Relaxed structures: P63/mmc TaS2(0001) on P213 PdGa(111)

13 cells of TaS2(0001) on 3 of PdGa(111), with [2-750] along [1-21]; the film is strained by +0.0% and +0.0% in the plane and −0.1% along its normal. The learned potential PET-MAD placed the film on the substrate, for up to three pairs of terminations. DFT then relaxed up to 6 Å on each side of the interface, with the rest of the substrate held and the rest of the film rigid, and the same atoms of each slab alone.

The interface (60 Ga, 60 Pd, 52 S and 26 Ta atoms), relaxed in r2SCAN+rVV10:
198
Lattice="0 11.9766 0 -10.372 -5.9883 0 0 0 38.4" pbc="T T F"
Ga -10.369 -5.984 6.922
Ga -6.912 0.005 6.922
Ga -3.454 5.993 6.922
Pd -10.369 1.997 7.556
Pd -3.455 1.997 7.556
Pd -6.912 7.985 7.556
Ga -9.248 -3.364 8.134
Ga -5.204 -2.276 8.127
Ga -9.743 -0.338 8.138
Ga -2.828 -0.338 8.138
Ga -5.79 2.624 8.134
Ga -8.661 3.712 8.127
Ga -1.747 3.712 8.127
Ga -6.285 5.651 8.138
Ga -2.333 8.612 8.134
Pd -7.663 -1.541 8.949
Pd -5.2 0.127 8.949
Pd -7.875 1.43 8.949
Pd -0.96 1.43 8.949
Pd -4.206 4.447 8.949
Pd -8.658 6.115 8.949
Pd -1.743 6.115 8.949
Pd -4.417 7.418 8.949
Pd -0.749 10.435 8.949
Ga -6.913 -3.99 9.966
Ga -10.37 1.999 9.966
Ga -3.455 1.999 9.966
Pd -10.368 -1.995 10.181
Pd -6.911 3.993 10.181
Pd -3.453 9.981 10.181
Ga -9.727 -4.385 10.924
Ga -5.847 -1.362 10.919
Ga -8.628 -0.24 10.925
Ga -1.714 -0.24 10.925
Ga -6.27 1.604 10.924
Ga -9.304 4.626 10.919
Ga -2.389 4.626 10.919
Ga -5.171 5.748 10.925
Ga -2.812 7.592 10.924
Pd -7.933 -2.571 11.807
Pd -4.177 0.408 11.809
Pd -8.634 2.171 11.809
Pd -1.72 2.171 11.809
Pd -4.475 3.418 11.807
Pd -7.635 6.396 11.809
Pd -0.72 6.396 11.809
Pd -5.177 8.159 11.809
Pd -1.018 9.406 11.807
Ga -3.457 -1.996 12.701
Ga -6.915 3.992 12.701
Ga 0 3.992 12.701
Pd -6.915 0 12.989
Pd 0 0 12.989
Pd -3.457 5.988 12.989
Ga -8.643 -4.248 13.751
Ga -6.272 -2.367 13.751
Ga -9.286 0.627 13.751
Ga -2.372 0.627 13.751
Ga -5.186 1.74 13.751
Ga -9.729 3.621 13.751
Ga -2.814 3.621 13.751
Ga -5.829 6.615 13.751
Ga -1.729 7.729 13.751
Pd -8.643 -1.857 14.596
Pd -4.442 -0.568 14.596
Pd -7.659 2.426 14.596
Pd -0.744 2.426 14.596
Pd -5.186 4.131 14.596
Pd -7.899 5.42 14.596
Pd -0.984 5.42 14.596
Pd -4.202 8.414 14.596
Pd -1.729 10.119 14.596
Ga -0.003 0.006 15.522
Ga -3.461 5.99 15.506
Ga -6.919 0.007 15.564
Pd -6.925 -3.988 15.757
Pd -10.366 2.002 15.758
Pd -3.459 1.988 15.761
Ga -1.717 3.747 16.547
Ga -2.385 8.631 16.546
Ga -9.279 -3.335 16.569
Ga -5.223 -2.217 16.561
Ga -9.7 -0.354 16.57
Ga -2.842 -0.365 16.567
Ga -5.835 2.598 16.567
Ga -8.634 3.73 16.565
Ga -6.284 5.606 16.551
Pd -0.999 1.425 17.417
Pd -4.197 4.422 17.382
Pd -1.74 6.148 17.375
Pd -8.664 6.152 17.422
Pd -4.463 7.418 17.369
Pd -0.737 10.42 17.413
Pd -7.637 -1.55 17.495
Pd -5.22 0.169 17.496
Pd -7.91 1.415 17.485
Ga -3.45 2.05 18.261
Ga -6.885 7.952 18.256
Ga -0.046 7.978 18.252
Pd -3.51 -1.959 18.543
Pd -10.321 -1.958 18.558
Pd -6.919 3.946 18.554
Ga -2.841 7.718 19.342
Ga -9.706 -4.309 19.362
Ga -1.777 -0.245 19.356
Ga -9.271 4.583 19.369
Ga -2.272 4.584 19.355
Ga -5.269 5.676 19.352
Ga -5.734 -1.399 19.601
Ga -8.712 -0.308 19.611
Ga -6.298 1.735 19.621
Pd -7.863 -2.689 20.106
Pd -4.107 0.524 20.102
Pd -8.776 2.187 20.097
Pd -1.655 2.178 20.146
Pd -4.34 3.518 20.107
Pd -7.666 6.341 20.146
Pd -0.872 6.474 20.091
Pd -5.164 8.003 20.1
Pd -1.074 9.461 20.122
S -0.784 3.234 22.33
S -7.122 5.125 22.332
S -10.317 6.004 22.317
S -2.302 9.665 22.328
S -7.904 -3.597 22.366
S -5.544 -1.343 22.392
S -8.702 -0.437 22.396
S -3.208 0.928 22.359
S -6.336 1.845 22.398
S -9.464 2.726 22.372
S -3.966 4.158 22.378
S -1.518 6.45 22.38
S -4.729 7.42 22.377
Ta -9.297 -2.283 23.917
Ta -3.64 -0.941 23.908
Ta -1.275 1.385 23.891
Ta -7.635 3.288 23.92
Ta -2.077 4.607 23.924
Ta -5.272 5.559 23.923
Ta -8.472 6.471 23.896
Ta -2.859 7.856 23.924
Ta -0.452 10.165 23.897
Ta -6.038 -3.178 23.956
Ta -6.859 0.016 23.974
Ta -10.055 0.907 23.959
Ta -4.491 2.34 23.959
S -7.934 -3.657 25.429
S -3.132 0.928 25.428
S -9.505 2.793 25.434
S -10.319 6.013 25.436
S -2.302 9.69 25.446
S -5.5 -1.346 25.483
S -8.724 -0.465 25.484
S -6.346 1.881 25.483
S -0.766 3.218 25.451
S -3.945 4.182 25.462
S -7.135 5.129 25.452
S -1.549 6.457 25.46
S -4.718 7.398 25.459
S -9.784 -4.126 28.391
S -7.39 -1.823 28.391
S -1.805 -0.441 28.391
S -4.997 0.481 28.391
S -8.188 1.402 28.391
S -2.603 2.784 28.391
S -5.795 3.705 28.391
S -8.986 4.626 28.391
S -0.21 5.087 28.391
S -3.401 6.008 28.391
S -6.592 6.93 28.391
S -1.007 8.312 28.391
S -4.199 9.233 28.391
Ta -6.058 -3.206 29.937
Ta -9.249 -2.285 29.937
Ta -3.664 -0.903 29.937
Ta -6.856 0.018 29.937
Ta -10.047 0.94 29.937
Ta -1.271 1.4 29.937
Ta -4.462 2.321 29.937
Ta -7.654 3.243 29.937
Ta -2.069 4.625 29.937
Ta -5.26 5.546 29.937
Ta -8.451 6.467 29.937
Ta -2.867 7.849 29.937
Ta -0.473 10.152 29.937
S -9.783 -4.129 31.498
S -7.389 -1.826 31.498
S -1.804 -0.444 31.498
S -4.996 0.477 31.498
S -8.187 1.398 31.498
S -2.602 2.78 31.498
S -5.793 3.701 31.498
S -8.985 4.623 31.498
S -0.208 5.083 31.498
S -3.4 6.005 31.498
S -6.591 6.926 31.498
S -1.006 8.308 31.498
S -4.198 9.229 31.498

The strained slab of P63/mmc TaS2(0001) alone (52 S and 26 Ta atoms), relaxed in r2SCAN+rVV10:
78
Lattice="0 11.9766 0 -10.372 -5.9883 0 0 0 22.4" pbc="T T F"
S -7.912 -3.652 6.603
S -5.516 -1.348 6.605
S -8.711 -0.425 6.606
S -3.124 0.956 6.604
S -6.316 1.877 6.607
S -9.507 2.799 6.604
S -0.729 3.26 6.607
S -3.923 4.18 6.604
S -7.113 5.102 6.605
S -10.305 6.023 6.607
S -1.528 6.482 6.604
S -4.72 7.407 6.606
S -2.327 9.708 6.606
Ta -6.057 -3.184 8.163
Ta -9.238 -2.264 8.163
Ta -3.657 -0.879 8.163
Ta -6.85 0.037 8.163
Ta -10.041 0.965 8.163
Ta -1.266 1.422 8.163
Ta -4.454 2.341 8.163
Ta -7.649 3.264 8.163
Ta -2.067 4.645 8.163
Ta -5.251 5.57 8.163
Ta -8.444 6.488 8.163
Ta -2.857 7.867 8.163
Ta -0.468 10.172 8.163
S -7.91 -3.651 9.715
S -5.514 -1.347 9.713
S -8.708 -0.424 9.713
S -3.122 0.957 9.714
S -6.314 1.878 9.711
S -9.504 2.8 9.714
S -0.727 3.261 9.711
S -3.921 4.181 9.714
S -7.11 5.102 9.713
S -10.303 6.024 9.712
S -1.525 6.483 9.714
S -4.718 7.407 9.712
S -2.325 9.709 9.713
S -9.774 -4.113 12.684
S -7.381 -1.809 12.684
S -1.796 -0.427 12.684
S -4.987 0.494 12.684
S -8.179 1.415 12.684
S -2.594 2.797 12.684
S -5.785 3.718 12.684
S -8.976 4.64 12.684
S -0.2 5.1 12.684
S -3.392 6.021 12.684
S -6.583 6.943 12.684
S -0.998 8.325 12.684
S -4.189 9.246 12.684
Ta -6.048 -3.193 14.23
Ta -9.24 -2.272 14.23
Ta -3.655 -0.89 14.23
Ta -6.846 0.032 14.23
Ta -10.038 0.953 14.23
Ta -1.261 1.413 14.23
Ta -4.453 2.335 14.23
Ta -7.644 3.256 14.23
Ta -2.059 4.638 14.23
Ta -5.251 5.559 14.23
Ta -8.442 6.48 14.23
Ta -2.857 7.862 14.23
Ta -0.464 10.165 14.23
S -9.773 -4.116 15.791
S -7.38 -1.813 15.791
S -1.795 -0.431 15.791
S -4.986 0.49 15.791
S -8.178 1.412 15.791
S -2.593 2.793 15.791
S -5.784 3.715 15.791
S -8.975 4.636 15.791
S -0.199 5.097 15.791
S -3.39 6.018 15.791
S -6.582 6.939 15.791
S -0.997 8.321 15.791
S -4.188 9.242 15.791

The interface (60 Ga, 60 Pd, 52 S and 26 Ta atoms), relaxed in r2SCAN+rVV10:
198
Lattice="0 11.9766 0 -10.372 -5.9883 0 0 0 38.4" pbc="T T F"
Ga -8.756 -4.283 7.332
Ga -6.243 -2.237 7.339
Ga -9.182 0.549 7.337
Ga -2.268 0.549 7.337
Ga -5.299 1.705 7.332
Ga -9.7 3.752 7.339
Ga -2.785 3.752 7.339
Ga -5.725 6.537 7.337
Ga -1.841 7.693 7.332
Pd -8.635 -1.836 8.031
Pd -4.45 -0.567 8.03
Pd -7.642 2.421 8.032
Pd -0.727 2.421 8.032
Pd -5.178 4.152 8.031
Pd -7.908 5.422 8.03
Pd -0.993 5.422 8.03
Pd -4.185 8.409 8.032
Pd -1.72 10.14 8.031
Ga -10.366 -5.984 8.829
Ga -6.909 0.005 8.829
Ga -3.451 5.993 8.829
Pd -6.91 -3.99 9.273
Pd -10.367 1.998 9.273
Pd -3.452 1.998 9.273
Ga -9.298 -3.349 10.012
Ga -5.162 -2.245 10.017
Ga -9.737 -0.392 10.016
Ga -2.822 -0.392 10.016
Ga -5.841 2.639 10.012
Ga -8.62 3.743 10.017
Ga -1.705 3.743 10.017
Ga -6.28 5.597 10.016
Ga -2.383 8.628 10.012
Pd -7.615 -1.562 10.848
Pd -5.207 0.178 10.849
Pd -7.918 1.391 10.849
Pd -1.003 1.391 10.849
Pd -4.157 4.426 10.848
Pd -8.665 6.166 10.849
Pd -1.75 6.166 10.849
Pd -4.461 7.38 10.849
Pd -0.7 10.415 10.848
Ga -6.914 -3.991 11.762
Ga -3.457 1.998 11.762
Ga 0 7.986 11.762
Pd -10.369 -1.998 12.028
Pd -6.912 3.991 12.028
Pd -3.455 9.979 12.028
Ga -9.729 -4.363 12.805
Ga -5.829 -1.369 12.805
Ga -8.643 -0.256 12.805
Ga -1.729 -0.256 12.805
Ga -6.272 1.625 12.805
Ga -9.286 4.619 12.805
Ga -2.372 4.619 12.805
Ga -5.186 5.732 12.805
Ga -2.814 7.613 12.805
Pd -7.899 -2.564 13.65
Pd -4.202 0.43 13.65
Pd -8.643 2.135 13.65
Pd -1.729 2.135 13.65
Pd -4.442 3.424 13.65
Pd -7.659 6.418 13.65
Pd -0.744 6.418 13.65
Pd -5.186 8.123 13.65
Pd -0.984 9.412 13.65
Ga -3.457 -1.996 14.578
Ga -6.915 3.992 14.578
Ga 0 3.992 14.578
Pd -6.915 0 14.866
Pd 0 0 14.866
Pd -3.457 5.988 14.866
Ga -8.64 -4.235 15.619
Ga -6.268 -2.35 15.611
Ga -9.297 0.621 15.62
Ga -2.362 0.614 15.608
Ga -5.176 1.744 15.603
Ga -9.735 3.614 15.605
Ga -2.814 3.618 15.619
Ga -5.832 6.625 15.607
Ga -1.741 7.73 15.609
Pd -8.662 -1.845 16.482
Pd -4.434 -0.566 16.5
Pd -7.658 2.418 16.458
Pd -0.733 2.44 16.473
Pd -5.188 4.14 16.461
Pd -7.912 5.422 16.452
Pd -0.992 5.404 16.473
Pd -4.208 8.429 16.501
Pd -1.737 10.111 16.505
Ga -6.94 -0.04 17.401
Ga -0.026 0.044 17.397
Ga -3.413 5.991 17.4
Pd -6.894 -3.911 17.649
Pd -3.416 1.942 17.642
Pd -0.084 7.974 17.656
Ga -5.777 2.475 18.341
Ga -8.805 3.763 18.332
Ga -6.177 5.746 18.333
Ga -5.188 -2.133 18.434
Ga -2.72 -0.417 18.436
Ga -2.47 8.565 18.437
Ga -9.283 -3.356 18.455
Ga -9.746 -0.364 18.453
Ga -1.734 3.729 18.45
Pd -8.012 1.4 19.175
Pd -4.131 4.351 19.178
Pd -8.623 6.236 19.173
Pd -0.972 1.427 19.339
Pd -1.746 6.117 19.344
Pd -7.671 -1.542 19.354
Pd -5.309 0.248 19.436
Pd -4.477 7.279 19.419
Pd -0.599 10.467 19.432
Pd -6.92 3.997 19.811
Ga -6.697 -3.73 20.142
Ga -3.352 1.687 20.133
Pd -3.459 -1.984 20.211
Ga -0.35 8.057 20.154
Pd -0.006 3.994 20.314
S -8.397 -1.54 21.837
S -0.578 2.063 21.833
S -1.365 5.465 21.835
S -6.055 0.732 21.911
S -9.215 1.744 21.906
S -3.799 3.105 21.923
S -10.146 4.887 21.911
S -4.507 6.347 21.908
S -7.694 7.117 21.917
S -5.275 -2.508 21.988
S -2.966 -0.153 21.992
S -2.09 8.65 21.989
S -6.903 3.992 22.071
Ta -10.364 -1.997 23.37
Ta -9.598 -5.211 23.462
Ta -7.196 -2.953 23.5
Ta -7.954 0.287 23.461
Ta -2.39 1.731 23.506
Ta -5.593 2.583 23.541
Ta -8.781 3.545 23.541
Ta -3.158 4.936 23.465
Ta -6.34 5.84 23.54
Ta -0.745 7.213 23.5
Ta -4.801 -0.629 23.558
Ta -3.951 8.115 23.556
Ta -1.582 10.474 23.559
S -8.537 -1.556 24.957
S -9.271 1.658 25.022
S -0.513 2.191 24.968
S -3.707 3.1 25.021
S -10.092 4.949 25.048
S -1.28 5.347 24.963
S -7.736 7.2 25.019
S -5.34 -2.495 25.055
S -2.924 -0.112 25.059
S -6.139 0.737 25.053
S -6.904 3.989 25.076
S -4.472 6.271 25.052
S -2.07 8.579 25.057
S -9.026 -3.382 27.974
S -6.633 -1.078 27.974
S -9.824 -0.157 27.974
S -1.048 0.303 27.974
S -4.239 1.225 27.974
S -7.43 2.146 27.974
S -1.845 3.528 27.974
S -5.037 4.449 27.974
S -8.228 5.37 27.974
S -2.643 6.752 27.974
S -5.835 7.674 27.974
S -0.25 9.056 27.974
S -3.441 9.977 27.974
Ta -9.558 -5.227 29.52
Ta -7.165 -2.924 29.52
Ta -10.356 -2.003 29.52
Ta -4.771 -0.621 29.52
Ta -7.963 0.3 29.52
Ta -2.378 1.682 29.52
Ta -5.569 2.604 29.52
Ta -8.76 3.525 29.52
Ta -3.175 4.907 29.52
Ta -6.367 5.828 29.52
Ta -0.782 7.21 29.52
Ta -3.973 8.131 29.52
Ta -1.58 10.434 29.52
S -9.029 -3.384 31.081
S -6.635 -1.081 31.081
S -9.826 -0.16 31.081
S -1.05 0.301 31.081
S -4.242 1.222 31.081
S -7.433 2.143 31.081
S -1.848 3.525 31.081
S -5.039 4.446 31.081
S -8.231 5.368 31.081
S -2.646 6.75 31.081
S -5.837 7.671 31.081
S -0.252 9.053 31.081
S -3.444 9.974 31.081

The interface (60 Ga, 60 Pd, 52 S and 26 Ta atoms), relaxed in r2SCAN+rVV10:
198
Lattice="0 11.9766 0 -10.372 -5.9883 0 0 0 38.4" pbc="T T F"
Pd -6.912 -3.992 7.084
Pd -10.369 1.997 7.084
Pd -3.454 1.997 7.084
Ga -9.252 -3.437 7.703
Ga -5.263 -2.236 7.695
Ga -9.676 -0.307 7.701
Ga -2.761 -0.307 7.701
Ga -5.795 2.552 7.703
Ga -8.721 3.752 7.695
Ga -1.806 3.752 7.695
Ga -6.219 5.682 7.701
Ga -2.338 8.54 7.703
Pd -7.656 -1.562 8.521
Pd -5.182 0.143 8.521
Pd -7.897 1.431 8.52
Pd -0.983 1.431 8.52
Pd -4.199 4.426 8.521
Pd -8.639 6.132 8.521
Pd -1.725 6.131 8.521
Pd -4.44 7.419 8.52
Pd -0.741 10.415 8.521
Ga -6.911 -3.99 9.5
Ga -10.369 1.998 9.5
Ga -3.454 1.998 9.5
Pd -10.369 -1.996 9.708
Pd -6.911 3.992 9.708
Pd -3.454 9.98 9.708
Ga -9.733 -4.383 10.466
Ga -5.842 -1.358 10.463
Ga -8.627 -0.248 10.468
Ga -1.712 -0.248 10.468
Ga -6.276 1.605 10.466
Ga -9.3 4.631 10.463
Ga -2.385 4.631 10.463
Ga -5.17 5.74 10.468
Ga -2.819 7.593 10.466
Pd -7.927 -2.576 11.353
Pd -4.176 0.414 11.355
Pd -8.639 2.169 11.355
Pd -1.724 2.169 11.355
Pd -4.47 3.412 11.353
Pd -7.633 6.402 11.355
Pd -0.718 6.402 11.355
Pd -5.182 8.157 11.355
Pd -1.012 9.401 11.353
Ga -3.457 -1.996 12.243
Ga -6.915 3.992 12.243
Ga 0 3.992 12.243
Pd -6.915 0 12.53
Pd 0 0 12.53
Pd -3.457 5.988 12.53
Ga -8.643 -4.248 13.292
Ga -6.272 -2.367 13.292
Ga -9.286 0.627 13.292
Ga -2.372 0.627 13.292
Ga -5.186 1.74 13.292
Ga -9.729 3.621 13.292
Ga -2.814 3.621 13.292
Ga -5.829 6.615 13.292
Ga -1.729 7.729 13.292
Pd -8.643 -1.857 14.137
Pd -4.442 -0.568 14.137
Pd -7.659 2.426 14.137
Pd -0.744 2.426 14.137
Pd -5.186 4.131 14.137
Pd -7.899 5.42 14.137
Pd -0.984 5.42 14.137
Pd -4.202 8.414 14.137
Pd -1.729 10.119 14.137
Ga -6.915 0 15.066
Ga 0 0 15.066
Ga -3.457 5.988 15.066
Pd -3.455 2.007 15.337
Pd -6.905 7.981 15.334
Pd -0.002 7.982 15.335
Ga -9.282 -3.377 16.098
Ga -5.163 -2.244 16.098
Ga -9.746 -0.391 16.101
Ga -2.811 -0.36 16.099
Ga -5.844 2.638 16.105
Ga -8.649 3.741 16.096
Ga -1.726 3.743 16.093
Ga -6.271 5.615 16.097
Ga -2.37 8.61 16.099
Pd -7.649 -1.566 16.947
Pd -7.92 1.418 16.946
Pd -5.192 0.156 16.958
Pd -0.993 1.425 16.978
Pd -4.194 4.438 16.976
Pd -8.649 6.135 16.983
Pd -1.756 6.125 16.981
Pd -4.436 7.399 16.967
Pd -0.738 10.415 16.98
Ga -6.906 -3.955 17.853
Ga -10.356 1.967 17.856
Ga -3.502 1.989 17.858
Pd -0.026 3.938 18.122
Pd -6.966 4.039 18.125
Pd -3.41 9.998 18.119
Ga -9.712 -4.482 18.944
Ga -5.781 -1.36 18.901
Ga -8.673 -0.305 18.889
Ga -1.649 -0.169 18.942
Ga -6.319 1.668 18.891
Ga -9.408 4.661 18.945
Ga -2.415 4.622 18.985
Ga -5.175 5.762 18.969
Ga -2.809 7.585 18.971
Pd -4.544 3.43 19.674
Pd -0.719 6.346 19.68
Pd -5.148 8.192 19.674
Pd -7.811 -2.503 19.753
Pd -4.316 0.489 19.766
Pd -8.653 2.023 19.757
Pd -1.857 2.232 19.799
Pd -7.527 6.476 19.8
Pd -1.019 9.276 19.792
Ga -10.172 -2.456 20.581
Ga -3.177 -1.589 20.58
Ga -7.422 4.045 20.584
S -7.489 -1.878 22.12
S -5.009 0.448 22.124
S -8.266 1.431 22.118
S -2.603 2.716 22.196
S -5.747 3.736 22.162
S -0.369 5.131 22.164
S -3.465 5.985 22.151
S -6.725 6.878 22.186
S -1.063 8.368 22.191
S -4.27 9.096 22.169
S -9.905 -4.184 22.304
S -1.807 -0.492 22.3
S -9.055 4.674 22.3
Ta -6.925 0.005 23.64
Ta -6.171 -3.225 23.738
Ta -10.093 0.955 23.736
Ta -4.513 2.264 23.74
Ta -5.292 5.569 23.746
Ta -2.918 7.775 23.748
Ta -9.315 -2.276 23.777
Ta -3.747 -0.935 23.782
Ta -7.691 3.216 23.776
Ta -2.183 4.624 23.75
Ta -1.364 1.36 23.863
Ta -8.523 6.48 23.858
Ta -0.509 10.123 23.86
S -7.448 -1.808 25.245
S -5.096 0.443 25.245
S -8.223 1.358 25.243
S -2.699 2.775 25.308
S -5.827 3.682 25.256
S -0.286 5.09 25.257
S -3.466 5.982 25.314
S -6.626 6.926 25.306
S -1.066 8.252 25.306
S -4.279 9.183 25.253
S -9.859 -4.095 25.362
S -1.91 -0.507 25.367
S -8.992 4.586 25.361
S -7.987 -3.687 28.241
S -5.593 -1.384 28.241
S -8.785 -0.463 28.241
S -0.009 -0.002 28.241
S -3.2 0.919 28.241
S -6.391 1.84 28.241
S -9.583 2.762 28.241
S -0.806 3.222 28.241
S -3.998 4.143 28.241
S -7.189 5.065 28.241
S -1.604 6.447 28.241
S -4.796 7.368 28.241
S -2.402 9.671 28.241
Ta -6.126 -3.23 29.788
Ta -9.317 -2.308 29.788
Ta -3.732 -0.927 29.788
Ta -6.923 -0.005 29.788
Ta -10.115 0.916 29.788
Ta -1.338 1.377 29.788
Ta -4.53 2.298 29.788
Ta -7.721 3.219 29.788
Ta -2.136 4.601 29.788
Ta -5.328 5.522 29.788
Ta -8.519 6.444 29.788
Ta -2.934 7.825 29.788
Ta -0.541 10.129 29.788
S -7.99 -3.69 31.348
S -5.596 -1.387 31.348
S -8.787 -0.466 31.348
S -0.011 -0.005 31.348
S -3.203 0.916 31.348
S -6.394 1.838 31.348
S -9.585 2.759 31.348
S -0.809 3.219 31.348
S -4 4.141 31.348
S -7.192 5.062 31.348
S -1.607 6.444 31.348
S -4.798 7.365 31.348
S -2.405 9.668 31.348
